Relaxed structures from a DFT study of MoOBr3 (P21/c)

They can include metastable forms and reference structures, such as a clean host or a free molecule. Learned potentials proposed many of the starting structures, and made any amorphous part.

A crystal (MoOBr3, net moment 4 μB), relaxed in rev-vdW-DF2:
{"group": "P2_1/c", "cell": {"a": 3.868, "b": 11.524, "c": 12.155, "beta": 108.45}, "sites": [["Br", "4e", 0.1658, 0.1093, 0.17], ["Br", "4e", 0.3873, 0.1698, 0.8908], ["Br", "4e", 0.3936, 0.6075, 0.8924], ["Mo", "4e", 0.3038, 0.1197, 0.3805], ["O", "4e", 0.1392, 0.6133, 0.1131]]}
